Relaxed structures: P42/mnm TiO2(110) on F-43m SiC(110)

2 cells of TiO2(110) on 3 of SiC(110), with [001] along [1-10]; the film is strained by +4.0% and +0.6% in the plane and −1.1% along its normal. The learned potential PET-MAD placed the film on the substrate, for up to three pairs of terminations. DFT then relaxed up to 6 Å on each side of the interface, with the rest of the substrate held and the rest of the film rigid, and the same atoms of each slab alone.

The interface (36 C, 48 O, 36 Si and 24 Ti atoms), relaxed in r2SCAN+rVV10:
144
Lattice="3.0762 0 0 0 13.051 0 0 0 50.4" pbc="T T F"
C 3.074 1.129 6.962
C 3.074 5.479 6.962
C 3.074 9.83 6.962
Si 1.534 1.952 7.199
Si 1.534 6.303 7.199
Si 1.534 10.653 7.199
Si 3.075 0.003 8.431
Si 3.075 4.353 8.431
Si 3.075 8.703 8.431
C 1.536 3.291 8.469
C 1.536 7.641 8.469
C 1.536 11.992 8.469
C 3.075 1.084 10.013
Si 1.537 2.173 10.039
C 3.075 5.435 10.013
Si 1.537 6.523 10.039
C 3.075 9.785 10.013
Si 1.537 10.873 10.039
Si 3.075 0.003 11.554
C 1.536 3.267 11.557
Si 3.075 4.353 11.554
C 1.536 7.617 11.557
Si 3.075 8.703 11.554
C 1.536 11.967 11.557
C 0 1.088 13.092
Si 1.538 2.175 13.092
C 0 5.438 13.092
Si 1.538 6.526 13.092
C 0 9.788 13.092
Si 1.538 10.876 13.092
Si 0 0 14.63
C 1.538 3.263 14.63
Si 0 4.35 14.63
C 1.538 7.613 14.63
Si 0 8.701 14.63
C 1.538 11.963 14.63
C 0 1.088 16.168
Si 1.538 2.175 16.168
C 0 5.438 16.168
Si 1.538 6.526 16.168
C 0 9.788 16.168
Si 1.538 10.876 16.168
Si 0 0 17.706
C 1.538 3.263 17.706
Si 0 4.35 17.706
C 1.538 7.613 17.706
Si 0 8.701 17.706
C 1.538 11.963 17.706
Si 1.538 2.165 19.248
C 3.076 5.435 19.235
Si 1.538 6.524 19.237
C 0 9.798 19.232
C 0 1.078 19.263
Si 1.538 10.885 19.261
C 1.537 3.263 20.784
Si 3.076 4.341 20.757
C 1.538 7.613 20.761
Si 3.076 8.707 20.753
C 1.537 11.95 20.832
Si 3.075 13.039 20.818
Si 1.537 2.192 22.333
C 0.001 5.451 22.264
Si 1.539 6.521 22.296
C 3.075 9.741 22.3
C 3.074 1.131 22.373
Si 1.536 10.835 22.417
Si 0 8.525 23.729
C 1.538 3.389 23.838
Si 0 4.456 23.798
Si 3.072 12.959 23.788
C 1.539 7.494 23.871
C 1.534 12.003 23.887
O 3.072 9.622 24.932
O 1.546 2.764 25.145
O 0.003 5.234 25.29
O 3.069 0.601 25.407
Ti 1.546 6.493 25.923
Ti 1.525 12.485 26.214
Ti 0.045 2.319 26.427
O 0.006 7.511 26.358
O 3.072 11.422 26.616
Ti 0.015 9.525 26.667
O 1.577 2.788 27.533
O 1.554 9.339 27.608
O 1.547 6.08 28.053
O 1.533 12.834 28.165
O 0.049 4.157 29.446
Ti 0.27 6.117 29.368
O 0.027 10.693 29.431
O 0.031 1.621 29.494
Ti 1.701 2.914 29.503
O 0.049 8.121 29.459
Ti 0.163 12.727 29.467
Ti 1.782 9.392 29.6
O 1.557 6.145 30.713
O 1.557 12.671 30.713
O 1.556 2.881 31.426
O 1.556 9.406 31.426
O 0.02 0.887 32.675
Ti 0.019 2.882 32.674
O 0.017 4.876 32.672
Ti 1.557 6.145 32.674
O 0.02 7.412 32.675
Ti 0.019 9.408 32.674
O 0.017 11.402 32.672
Ti 1.557 12.671 32.674
O 1.557 2.882 33.92
O 1.557 9.408 33.92
O 1.556 6.144 34.633
O 1.556 12.669 34.633
O 0.017 1.614 35.879
Ti 1.557 2.882 35.881
O 0.02 4.15 35.882
Ti 0.019 6.145 35.881
O 0.017 8.139 35.879
Ti 1.557 9.408 35.881
O 0.02 10.675 35.882
Ti 0.019 12.67 35.881
O 1.557 6.145 37.128
O 1.557 12.671 37.128
O 1.556 2.881 37.841
O 1.556 9.406 37.841
Ti 0.016 3.046 38.977
Ti 0.016 9.572 38.977
O 0.016 0.913 39.101
O 0.016 4.843 39.072
O 0.016 7.439 39.101
O 0.016 11.369 39.072
Ti 1.559 6.292 39.181
Ti 1.559 12.818 39.181
O 1.57 2.898 40.33
O 1.57 9.424 40.33
O 1.529 6.123 41.007
O 1.529 12.649 41.007
Ti 1.593 2.87 42.113
Ti 1.593 9.395 42.113
O 0.061 1.648 42.4
O 0.062 4.085 42.423
O 0.061 8.173 42.4
O 0.062 10.61 42.423
Ti 0.164 6.129 42.494
Ti 0.164 12.654 42.494
O 1.624 6.135 43.511
O 1.624 12.661 43.511

The strained slab of P42/mnm TiO2(110) alone (48 O and 24 Ti atoms), relaxed in r2SCAN+rVV10:
72
Lattice="3.0762 0 0 0 13.051 0 0 0 32" pbc="T T F"
O 1.495 2.86 6.774
O 1.494 9.386 6.774
Ti 2.97 2.853 7.787
Ti 2.97 9.379 7.786
O 3.049 0.814 7.856
O 3.05 4.901 7.872
O 3.049 7.34 7.857
O 3.049 11.427 7.871
Ti 1.547 6.12 8.155
Ti 1.547 12.645 8.155
O 1.581 2.857 9.275
O 1.58 9.382 9.275
O 1.55 6.141 9.943
O 1.55 12.667 9.943
Ti 1.545 3.006 11.101
Ti 1.547 9.532 11.1
O 0.026 1.566 11.209
O 0.019 4.16 11.188
O 0.026 8.091 11.209
O 0.02 10.686 11.188
Ti 0.022 6.282 11.294
Ti 0.02 12.808 11.294
O 1.56 6.131 12.438
O 1.56 12.657 12.438
O 1.559 2.867 13.151
O 1.559 9.393 13.151
O 0.022 0.873 14.399
Ti 0.021 2.868 14.398
O 0.02 4.863 14.397
Ti 1.56 6.131 14.399
O 0.022 7.399 14.399
Ti 0.021 9.394 14.398
O 0.02 11.388 14.397
Ti 1.56 12.657 14.399
O 1.56 2.869 15.645
O 1.56 9.394 15.645
O 1.559 6.13 16.358
O 1.559 12.656 16.358
O 0.02 1.6 17.604
Ti 1.56 2.868 17.606
O 0.022 4.136 17.607
Ti 0.021 6.131 17.605
O 0.02 8.126 17.604
Ti 1.56 9.394 17.606
O 0.022 10.662 17.607
Ti 0.021 12.657 17.605
O 1.56 6.131 18.852
O 1.56 12.657 18.852
O 1.559 2.867 19.565
O 1.559 9.393 19.565
Ti 0.019 3.033 20.702
Ti 0.019 9.558 20.702
O 0.019 0.899 20.826
O 0.019 4.83 20.797
O 0.019 7.425 20.826
O 0.019 11.355 20.797
Ti 1.562 6.278 20.906
Ti 1.562 12.804 20.906
O 1.573 2.884 22.055
O 1.573 9.41 22.055
O 1.532 6.11 22.732
O 1.532 12.635 22.732
Ti 1.596 2.856 23.838
Ti 1.596 9.382 23.838
O 0.064 1.634 24.125
O 0.065 4.071 24.148
O 0.064 8.159 24.125
O 0.065 10.596 24.148
Ti 0.167 6.115 24.218
Ti 0.167 12.641 24.218
O 1.627 6.122 25.235
O 1.627 12.647 25.235
